Relaxed structures: Fm-3m RbCl(100) on Pm-3m BaZrO3(100)

4 cells of RbCl(100) on 5 of BaZrO3(100), with [01-1] along [012]; the film is strained by +1.2% and +1.2% in the plane and +0.0% along its normal. The learned potential PET-MAD placed the film on the substrate, for up to three pairs of terminations. DFT then relaxed up to 6 Å on each side of the interface, with the rest of the substrate held and the rest of the film rigid, and the same atoms of each slab alone.

The interface (25 Ba, 24 Cl, 75 O, 24 Rb and 25 Zr atoms), relaxed in r2SCAN+rVV10:
173
Lattice="4.1947 8.3894 0 -8.3894 4.1947 0 0 0 51.2" pbc="T T F"
O -2.106 2.092 6.59
O -6.301 6.287 6.59
O -2.106 6.287 6.59
O 2.089 6.287 6.59
O -2.106 10.481 6.59
Ba -8.383 4.197 6.74
Ba -4.188 4.197 6.74
Ba 0.007 4.197 6.74
Ba -4.188 8.392 6.74
Ba 0.007 8.392 6.74
Zr -2.097 2.097 8.632
Zr -6.291 6.291 8.632
Zr -2.097 6.291 8.632
Zr 2.098 6.291 8.632
Zr -2.097 10.486 8.632
O -0.001 2.091 8.658
O -6.294 4.192 8.658
O -2.1 4.192 8.658
O 2.095 4.192 8.658
O -4.196 6.285 8.658
O -0.001 6.285 8.658
O -2.1 8.387 8.658
O 2.095 8.387 8.658
O -4.196 10.48 8.658
O -0.001 10.48 8.658
Ba 0 -0.001 10.805
O -2.098 2.096 10.782
Ba -4.195 4.194 10.805
Ba 0 4.194 10.805
O -6.293 6.29 10.782
O -2.098 6.29 10.782
O 2.097 6.29 10.782
Ba -4.194 8.389 10.805
Ba 0 8.389 10.805
O -2.098 10.485 10.782
O -4.195 2.097 12.872
Zr -2.097 2.097 12.872
O 0 2.097 12.872
O -6.292 4.195 12.872
O -2.097 4.195 12.872
O 2.097 4.195 12.872
Zr -6.292 6.292 12.872
O -4.195 6.292 12.872
Zr -2.097 6.292 12.872
O 0 6.292 12.872
Zr 2.097 6.292 12.872
O -2.097 8.389 12.872
O 2.097 8.389 12.872
O -4.195 10.487 12.872
Zr -2.097 10.487 12.872
Ba 0 0 14.969
O -2.097 2.097 14.969
Ba -4.195 4.195 14.969
Ba 0 4.195 14.969
O -6.292 6.292 14.969
O -2.097 6.292 14.969
O 2.097 6.292 14.969
Ba -4.195 8.389 14.969
Ba 0 8.389 14.969
O -2.097 10.487 14.969
O -4.195 2.097 17.067
Zr -2.097 2.097 17.067
O 0 2.097 17.067
O -6.292 4.195 17.067
O -2.097 4.195 17.067
O 2.097 4.195 17.067
Zr -6.292 6.292 17.067
O -4.195 6.292 17.067
Zr -2.097 6.292 17.067
O 0 6.292 17.067
Zr 2.097 6.292 17.067
O -2.097 8.389 17.067
O 2.097 8.389 17.067
O -4.195 10.487 17.067
Zr -2.097 10.487 17.067
Ba 0 0 19.164
O -2.097 2.097 19.164
Ba -4.195 4.195 19.164
Ba 0 4.195 19.164
O -6.292 6.292 19.164
O -2.097 6.292 19.164
O 2.097 6.292 19.164
Ba -4.195 8.389 19.164
Ba 0 8.389 19.164
O -2.097 10.487 19.164
O -6.287 4.196 21.241
O -2.108 4.198 21.222
Zr -2.094 6.291 21.218
O -0.003 6.299 21.21
Zr -2.095 2.109 21.252
O 0 2.113 21.255
O 2.099 4.2 21.28
Zr -6.29 6.292 21.259
O -4.191 6.299 21.27
Zr 2.09 6.304 21.264
O -2.103 8.387 21.27
O 2.105 8.403 21.262
O -4.198 10.488 21.279
Zr -2.099 10.488 21.259
O 0.003 10.479 21.257
O -2.02 6.224 23.332
Ba 0.006 0.021 23.425
O -2.094 2.156 23.39
Ba -4.234 4.175 23.406
Ba 0.031 4.183 23.401
O -6.312 6.259 23.368
O 2.011 6.338 23.37
Ba -4.217 8.423 23.395
Ba 0.029 8.419 23.408
O -2.059 10.519 23.364
O 2.066 4.215 25.269
O -4.175 6.271 25.316
Zr -2.105 6.307 25.271
O -2.064 8.38 25.332
O -4.202 10.532 25.257
O -4.199 2.111 25.424
Zr -2.099 2.106 25.419
O 0.007 2.123 25.447
O -6.284 4.208 25.449
Zr -6.268 6.334 25.413
Zr 2.124 6.289 25.422
O 2.087 8.41 25.41
Zr -2.121 10.485 25.407
O -0.019 6.296 25.538
O -2.105 4.227 25.556
Rb -4.168 4.243 27.636
Rb -0.126 8.254 27.627
Rb -8.286 4.305 27.685
Rb -0.055 4.319 27.694
Cl 2.27 6.256 28.103
Cl -6.099 6.555 28.078
Cl -2.212 10.372 28.054
Cl -2.153 2.046 28.189
Cl -2.013 6.296 30.085
Rb -3.41 9.564 30.886
Cl -0.047 0.169 31.129
Rb -5.398 5.503 31.108
Rb 1.059 7.528 31.086
Cl -4.386 2.306 31.206
Rb -1.236 3.205 31.163
Cl 1.816 4.364 31.275
Rb -0.124 0.177 34.377
Rb -4.318 2.274 34.377
Cl -1.172 3.323 34.377
Rb 1.974 4.372 34.377
Cl -5.367 5.42 34.377
Rb -2.221 6.469 34.377
Cl 0.925 7.518 34.377
Cl -3.27 9.615 34.377
Cl -0.124 0.177 37.653
Cl -4.318 2.274 37.653
Rb -1.172 3.323 37.653
Cl 1.974 4.372 37.653
Rb -5.367 5.42 37.653
Cl -2.221 6.469 37.653
Rb 0.925 7.518 37.653
Rb -3.27 9.615 37.653
Rb -0.112 0.186 40.934
Rb -4.307 2.284 40.934
Cl -1.178 3.323 40.939
Rb 1.985 4.381 40.934
Cl -5.373 5.42 40.939
Rb -2.21 6.478 40.934
Cl 0.92 7.518 40.939
Cl -3.275 9.615 40.939
Cl -0.125 0.176 44.195
Cl -4.32 2.273 44.195
Rb -1.173 3.324 44.191
Cl 1.972 4.371 44.195
Rb -5.368 5.421 44.191
Cl -2.222 6.468 44.195
Rb 0.925 7.519 44.191
Rb -3.27 9.616 44.191

The strained slab of Fm-3m RbCl(100) alone (24 Cl and 24 Rb atoms), relaxed in r2SCAN+rVV10:
48
Lattice="4.1947 8.3894 0 -8.3894 4.1947 0 0 0 30.24" pbc="T T F"
Cl -1.084 3.453 6.944
Cl -5.287 5.552 6.942
Cl 1.009 7.657 6.948
Cl -3.19 9.754 6.945
Rb -0.041 0.312 6.961
Rb -4.242 2.415 6.955
Rb 2.06 4.504 6.955
Rb -2.135 6.607 6.952
Cl -0.028 0.306 10.202
Cl -4.224 2.408 10.192
Rb -1.074 3.452 10.199
Cl 2.07 4.501 10.191
Rb -5.264 5.547 10.198
Cl -2.126 6.601 10.191
Rb 1.023 7.644 10.198
Rb -3.169 9.74 10.2
Rb -0.024 0.296 13.48
Rb -4.218 2.394 13.48
Cl -1.072 3.442 13.48
Rb 2.074 4.491 13.48
Cl -5.267 5.54 13.48
Rb -2.121 6.588 13.48
Cl 1.025 7.637 13.48
Cl -3.17 9.734 13.48
Cl -0.024 0.296 16.757
Cl -4.218 2.394 16.757
Rb -1.072 3.442 16.757
Cl 2.074 4.491 16.757
Rb -5.267 5.54 16.757
Cl -2.121 6.588 16.757
Rb 1.025 7.637 16.757
Rb -3.17 9.734 16.757
Rb -0.012 0.305 20.037
Rb -4.207 2.403 20.037
Cl -1.078 3.442 20.042
Rb 2.085 4.5 20.037
Cl -5.273 5.54 20.042
Rb -2.11 6.597 20.037
Cl 1.02 7.637 20.042
Cl -3.175 9.734 20.042
Cl -0.025 0.295 23.298
Cl -4.22 2.393 23.298
Rb -1.073 3.443 23.295
Cl 2.072 4.49 23.298
Rb -5.268 5.541 23.295
Cl -2.122 6.587 23.298
Rb 1.025 7.638 23.295
Rb -3.17 9.735 23.295

The interface (25 Ba, 24 Cl, 75 O, 24 Rb and 25 Zr atoms), relaxed in r2SCAN+rVV10:
173
Lattice="4.1947 8.3894 0 -8.3894 4.1947 0 0 0 51.2" pbc="T T F"
Zr -2.099 2.093 6.529
O 0.002 2.095 6.502
O -6.289 4.192 6.503
O -2.094 4.192 6.503
Zr -6.294 6.288 6.529
O -4.192 6.289 6.502
Zr -2.099 6.288 6.529
O 0.002 6.289 6.502
Zr 2.096 6.288 6.529
O -6.289 8.387 6.503
O -2.094 8.387 6.503
O 2.101 8.387 6.503
O -4.192 10.484 6.502
Zr -2.099 10.483 6.529
O 0.002 10.484 6.502
Ba -4.197 4.192 8.437
Ba -0.002 4.192 8.437
Ba -4.197 8.387 8.437
Ba -0.002 8.387 8.437
Ba 4.193 8.387 8.437
O -2.095 2.096 8.512
O -6.29 6.29 8.512
O -2.095 6.29 8.512
O 2.1 6.291 8.512
O -2.095 10.485 8.512
Zr -2.1 2.096 10.632
O 0.001 2.095 10.623
O -6.289 4.194 10.624
O -2.094 4.194 10.624
Zr -6.294 6.291 10.632
O -4.193 6.289 10.623
Zr -2.1 6.291 10.632
O 0.001 6.289 10.623
Zr 2.095 6.291 10.632
O -6.289 8.388 10.624
O -2.094 8.388 10.624
O 2.1 8.388 10.624
O -4.193 10.484 10.623
Zr -2.1 10.486 10.632
O 0.001 10.484 10.623
Ba 0 0 12.707
O -2.097 2.097 12.707
Ba -4.195 4.195 12.707
Ba 0 4.195 12.707
O -6.292 6.292 12.707
O -2.097 6.292 12.707
O 2.097 6.292 12.707
Ba -4.195 8.389 12.707
Ba 0 8.389 12.707
O -2.097 10.487 12.707
O -4.195 2.097 14.805
Zr -2.097 2.097 14.805
O 0 2.097 14.805
O -6.292 4.195 14.805
O -2.097 4.195 14.805
O 2.097 4.195 14.805
Zr -6.292 6.292 14.805
O -4.195 6.292 14.805
Zr -2.097 6.292 14.805
O 0 6.292 14.805
Zr 2.097 6.292 14.805
O -2.097 8.389 14.805
O 2.097 8.389 14.805
O -4.195 10.487 14.805
Zr -2.097 10.487 14.805
Ba 0 0 16.902
O -2.097 2.097 16.902
Ba -4.195 4.195 16.902
Ba 0 4.195 16.902
O -6.292 6.292 16.902
O -2.097 6.292 16.902
O 2.097 6.292 16.902
Ba -4.195 8.389 16.902
Ba 0 8.389 16.902
O -2.097 10.487 16.902
O -4.195 2.097 18.999
Zr -2.097 2.097 18.999
O 0 2.097 18.999
O -6.292 4.195 18.999
O -2.097 4.195 18.999
O 2.097 4.195 18.999
Zr -6.292 6.292 18.999
O -4.195 6.292 18.999
Zr -2.097 6.292 18.999
O 0 6.292 18.999
Zr 2.097 6.292 18.999
O -2.097 8.389 18.999
O 2.097 8.389 18.999
O -4.195 10.487 18.999
Zr -2.097 10.487 18.999
O -2.094 2.109 21.11
Ba -4.186 4.195 21.057
Ba 0.005 4.192 21.063
O -6.29 6.323 21.076
O -2.111 6.287 21.086
O 2.113 6.276 21.106
Ba -4.195 8.392 21.053
Ba -0.003 8.393 21.064
Ba 4.19 8.383 21.061
O -2.107 10.47 21.086
O -6.324 4.185 23.053
O -0.013 6.281 23.126
O -4.178 2.104 23.227
O 0.008 2.133 23.197
Zr -6.287 6.259 23.204
O -4.187 6.294 23.169
Zr -2.082 6.309 23.222
O -2.105 8.418 23.168
O 2.114 8.384 23.221
Zr -2.085 10.507 23.225
Zr -2.082 2.083 23.261
O -2.097 4.203 23.29
Zr 2.066 6.297 23.258
O -6.281 8.373 23.266
O -4.212 10.469 23.294
Ba -4.214 8.371 25.042
Ba 0.034 4.136 25.132
Ba -4.128 4.25 25.131
O -6.228 6.068 25.227
Ba -0.061 8.431 25.166
Ba -4.136 12.531 25.155
O -2.003 2.058 25.327
O 1.868 6.249 25.304
O -2.119 6.493 25.257
O -2.059 10.628 25.271
Rb -1.551 1.842 28.2
Rb 0.816 6.101 28.215
Rb -5.79 3.882 28.321
Cl -2.672 4.811 28.288
Cl -4.544 11.266 28.304
Cl -6.776 7.221 28.351
Cl -0.408 9.1 28.37
Rb -3.431 7.936 28.487
Cl 0.619 6.023 31.543
Cl -1.473 1.785 31.564
Cl -5.678 3.907 31.567
Rb -2.504 4.906 31.556
Rb -6.746 7.065 31.566
Cl -3.555 8.081 31.622
Rb -0.401 9.158 31.604
Rb -4.627 11.246 31.573
Rb -1.473 1.801 34.84
Rb -5.668 3.898 34.84
Cl -2.522 4.947 34.84
Rb 0.625 5.996 34.84
Cl -6.716 7.044 34.84
Rb -3.57 8.093 34.84
Cl -0.424 9.142 34.84
Cl -4.619 11.239 34.84
Cl -1.473 1.801 38.116
Cl -5.668 3.898 38.116
Rb -2.522 4.947 38.116
Cl 0.625 5.996 38.116
Rb -6.716 7.044 38.116
Cl -3.57 8.093 38.116
Rb -0.424 9.142 38.116
Rb -4.619 11.239 38.116
Rb -1.462 1.81 41.396
Rb -5.656 3.908 41.396
Cl -2.527 4.947 41.401
Rb 0.636 6.005 41.396
Cl -6.722 7.044 41.401
Rb -3.559 8.102 41.396
Cl -0.43 9.142 41.401
Cl -4.624 11.239 41.401
Cl -1.474 1.8 44.657
Cl -5.669 3.897 44.657
Rb -2.522 4.948 44.654
Cl 0.623 5.995 44.657
Rb -6.717 7.045 44.654
Cl -3.572 8.092 44.657
Rb -0.425 9.143 44.654
Rb -4.619 11.24 44.654
